Relaxed structures: P42/mnm RuO2(101) on P63/mmc WSe2(0001)

3 cells of RuO2(101) on 8 of WSe2(0001), with [10-1] along [1-100]; the film is strained by +5.0% and −1.6% in the plane and −1.2% along its normal. The learned potential PET-MAD placed the film on the substrate, for up to three pairs of terminations. DFT then relaxed up to 6 Å on each side of the interface, with the rest of the substrate held and the rest of the film rigid, and the same atoms of each slab alone.

The interface (60 O, 30 Ru, 64 Se and 32 W atoms), relaxed in r2SCAN+rVV10:
186
Lattice="0 5.7146 0 -13.1973 0 0 0 0 50.4" pbc="T T F"
Se -11.541 0.946 6.718
Se -8.242 0.946 6.718
Se -4.942 0.946 6.718
Se -1.643 0.946 6.718
Se -13.191 3.803 6.718
Se -9.892 3.803 6.718
Se -6.592 3.803 6.718
Se -3.293 3.803 6.718
W -13.194 1.898 8.381
W -9.894 1.898 8.381
W -6.595 1.898 8.381
W -3.296 1.898 8.381
W -11.544 4.755 8.381
W -8.245 4.755 8.381
W -4.945 4.755 8.381
W -1.646 4.755 8.381
Se -11.544 0.945 10.042
Se -8.245 0.945 10.042
Se -4.945 0.945 10.042
Se -1.646 0.945 10.042
Se -13.193 3.803 10.042
Se -9.894 3.803 10.042
Se -6.595 3.803 10.042
Se -3.296 3.803 10.042
Se -9.898 1.905 13.358
Se -6.599 1.905 13.358
Se -3.299 1.905 13.358
Se 0 1.905 13.358
Se -11.548 4.762 13.358
Se -8.248 4.762 13.358
Se -4.949 4.762 13.358
Se -1.65 4.762 13.358
W -11.548 0.952 15.024
W -8.248 0.952 15.024
W -4.949 0.952 15.024
W -1.65 0.952 15.024
W -9.898 3.81 15.024
W -6.599 3.81 15.024
W -3.299 3.81 15.024
W 0 3.81 15.024
Se -9.898 1.905 16.69
Se -6.599 1.905 16.69
Se -3.299 1.905 16.69
Se 0 1.905 16.69
Se -11.548 4.762 16.69
Se -8.248 4.762 16.69
Se -4.949 4.762 16.69
Se -1.65 4.762 16.69
Se -11.548 0.952 19.899
Se -8.248 0.952 19.899
Se -4.949 0.952 19.899
Se -1.65 0.952 19.899
Se -9.898 3.81 19.899
Se -6.599 3.81 19.899
Se -3.299 3.81 19.899
Se 0 3.81 19.899
W -9.898 1.905 21.566
W -6.599 1.905 21.566
W -3.299 1.905 21.566
W 0 1.905 21.566
W -11.548 4.762 21.566
W -8.248 4.762 21.566
W -4.949 4.762 21.566
W -1.65 4.762 21.566
Se -11.548 0.952 23.232
Se -8.248 0.952 23.232
Se -4.949 0.952 23.232
Se -1.65 0.952 23.232
Se -9.898 3.81 23.232
Se -6.599 3.81 23.232
Se -3.299 3.81 23.232
Se 0 3.81 23.232
Se -11.533 2.849 26.492
Se -8.254 2.844 26.511
Se -4.96 2.826 26.469
Se -1.647 2.835 26.454
Se -13.184 5.684 26.47
Se -9.891 5.701 26.512
Se -6.611 5.706 26.491
Se -3.3 5.692 26.454
W -3.297 1.883 28.122
W -0.006 1.872 28.119
W -4.941 4.729 28.119
W -1.649 4.741 28.122
W -9.898 1.887 28.174
W -6.592 1.899 28.165
W -8.246 4.743 28.173
W -11.552 4.756 28.166
Se -11.586 2.839 29.779
Se -8.257 2.841 29.847
Se -4.914 2.84 29.827
Se -1.638 2.834 29.773
Se -9.886 5.698 29.846
Se -6.56 5.696 29.778
Se -3.309 5.691 29.774
Se -0.033 5.697 29.828
O -11.421 1.342 32.276
O -6.98 1.349 32.31
O -2.582 1.371 32.278
O -11.142 4.206 32.31
O -6.703 4.2 32.276
O -2.346 4.229 32.279
Ru -10.285 0.024 32.956
Ru -5.895 0.01 32.992
Ru -1.484 0.028 32.977
Ru -12.228 2.867 32.991
Ru -7.838 2.881 32.955
Ru -3.442 2.884 32.977
O -9.253 1.688 33.686
O -4.832 1.706 33.712
O -0.438 1.702 33.71
O -8.868 4.547 33.686
O -4.489 4.56 33.711
O -0.093 4.562 33.711
O -11.036 0.225 34.712
O -6.646 0.229 34.735
O -2.254 0.241 34.718
O -11.479 3.086 34.735
O -7.087 3.083 34.712
O -2.671 3.098 34.718
Ru -10.137 1.857 35.449
Ru -7.987 4.715 35.449
Ru -5.743 1.867 35.453
Ru -1.344 1.867 35.454
Ru -12.38 4.724 35.453
Ru -3.582 4.725 35.454
O -8.828 0.651 36.216
O -4.431 0.655 36.221
O -0.031 0.655 36.217
O -9.295 3.508 36.216
O -4.895 3.512 36.217
O -0.495 3.513 36.221
O -11.007 2.017 37.226
O -6.612 2.022 37.224
O -2.213 2.023 37.225
O -11.511 4.879 37.224
O -7.116 4.875 37.226
O -2.712 4.88 37.225
Ru -12.361 0.829 37.979
Ru -7.962 0.829 37.979
Ru -3.563 0.829 37.979
Ru -10.161 3.686 37.979
Ru -5.762 3.686 37.979
Ru -1.363 3.686 37.979
O -13.168 2.523 38.712
O -8.769 2.523 38.712
O -4.37 2.523 38.712
O -9.353 5.378 38.712
O -4.954 5.378 38.712
O -0.554 5.378 38.712
O -11.509 1.016 39.741
O -7.11 1.016 39.741
O -2.711 1.016 39.741
O -11.012 3.872 39.742
O -6.613 3.872 39.742
O -2.214 3.872 39.742
Ru -12.329 2.662 40.504
Ru -7.93 2.662 40.504
Ru -3.531 2.662 40.504
Ru -10.193 5.519 40.505
Ru -5.793 5.519 40.505
Ru -1.394 5.519 40.505
O -9.283 1.439 41.236
O -4.884 1.439 41.236
O -0.485 1.439 41.236
O -8.838 4.298 41.238
O -4.438 4.298 41.238
O -0.039 4.298 41.238
O -11.433 2.804 42.262
O -7.034 2.804 42.262
O -2.635 2.804 42.262
O -11.089 5.661 42.263
O -6.69 5.661 42.263
O -2.291 5.661 42.263
Ru -10.024 1.63 42.987
Ru -5.625 1.63 42.987
Ru -1.226 1.63 42.987
Ru -12.494 4.487 42.988
Ru -8.095 4.487 42.988
Ru -3.696 4.487 42.988
O -8.938 0.289 43.705
O -4.539 0.289 43.705
O -0.14 0.289 43.705
O -9.182 3.143 43.702
O -4.783 3.143 43.702
O -0.384 3.143 43.702

The strained slab of P42/mnm RuO2(101) alone (60 O and 30 Ru atoms), relaxed in r2SCAN+rVV10:
90
Lattice="0 5.7146 0 -13.1973 0 0 0 0 25.6" pbc="T T F"
O -11.384 1.327 7.081
O -6.985 1.327 7.081
O -2.586 1.327 7.08
O -11.138 4.185 7.081
O -6.738 4.185 7.081
O -2.339 4.185 7.081
Ru -12.211 2.842 7.803
Ru -7.811 2.842 7.803
Ru -3.412 2.841 7.803
Ru -10.311 5.699 7.803
Ru -5.912 5.699 7.803
Ru -1.513 5.699 7.803
O -9.23 1.671 8.525
O -4.831 1.671 8.524
O -0.431 1.67 8.525
O -8.893 4.528 8.525
O -4.495 4.527 8.525
O -0.094 4.529 8.524
O -11.056 0.219 9.545
O -6.657 0.219 9.545
O -2.258 0.219 9.545
O -11.465 3.076 9.545
O -7.066 3.076 9.546
O -2.667 3.076 9.545
Ru -10.138 1.84 10.276
Ru -5.739 1.84 10.276
Ru -1.339 1.84 10.276
Ru -12.384 4.697 10.276
Ru -7.985 4.697 10.276
Ru -3.586 4.697 10.276
O -8.832 0.626 11.046
O -4.433 0.626 11.046
O -0.034 0.627 11.046
O -9.291 3.484 11.046
O -4.892 3.484 11.046
O -0.492 3.484 11.046
O -11.01 1.996 12.049
O -6.611 1.996 12.049
O -2.212 1.996 12.049
O -11.511 4.853 12.049
O -7.112 4.853 12.049
O -2.713 4.853 12.05
Ru -12.361 0.803 12.805
Ru -7.961 0.803 12.805
Ru -3.562 0.803 12.805
Ru -10.161 3.661 12.806
Ru -5.762 3.661 12.806
Ru -1.363 3.661 12.806
O -13.168 2.498 13.538
O -8.769 2.498 13.538
O -4.37 2.498 13.538
O -9.352 5.353 13.538
O -4.953 5.353 13.538
O -0.554 5.353 13.538
O -11.509 0.991 14.567
O -7.109 0.991 14.567
O -2.711 0.991 14.567
O -11.012 3.847 14.568
O -6.613 3.847 14.568
O -2.214 3.847 14.568
Ru -12.329 2.637 15.33
Ru -7.93 2.637 15.33
Ru -3.531 2.637 15.33
Ru -10.192 5.493 15.332
Ru -5.793 5.493 15.332
Ru -1.394 5.493 15.332
O -9.283 1.414 16.062
O -4.883 1.414 16.062
O -0.484 1.414 16.062
O -8.837 4.273 16.064
O -4.438 4.273 16.064
O -0.039 4.273 16.064
O -11.433 2.778 17.088
O -7.034 2.778 17.088
O -2.635 2.778 17.088
O -11.089 5.636 17.09
O -6.69 5.636 17.09
O -2.291 5.636 17.09
Ru -10.024 1.604 17.813
Ru -5.625 1.604 17.813
Ru -1.226 1.604 17.813
Ru -12.494 4.462 17.814
Ru -8.095 4.462 17.814
Ru -3.696 4.462 17.814
O -8.938 0.264 18.531
O -4.539 0.264 18.531
O -0.14 0.264 18.531
O -9.182 3.118 18.528
O -4.783 3.118 18.528
O -0.384 3.118 18.528
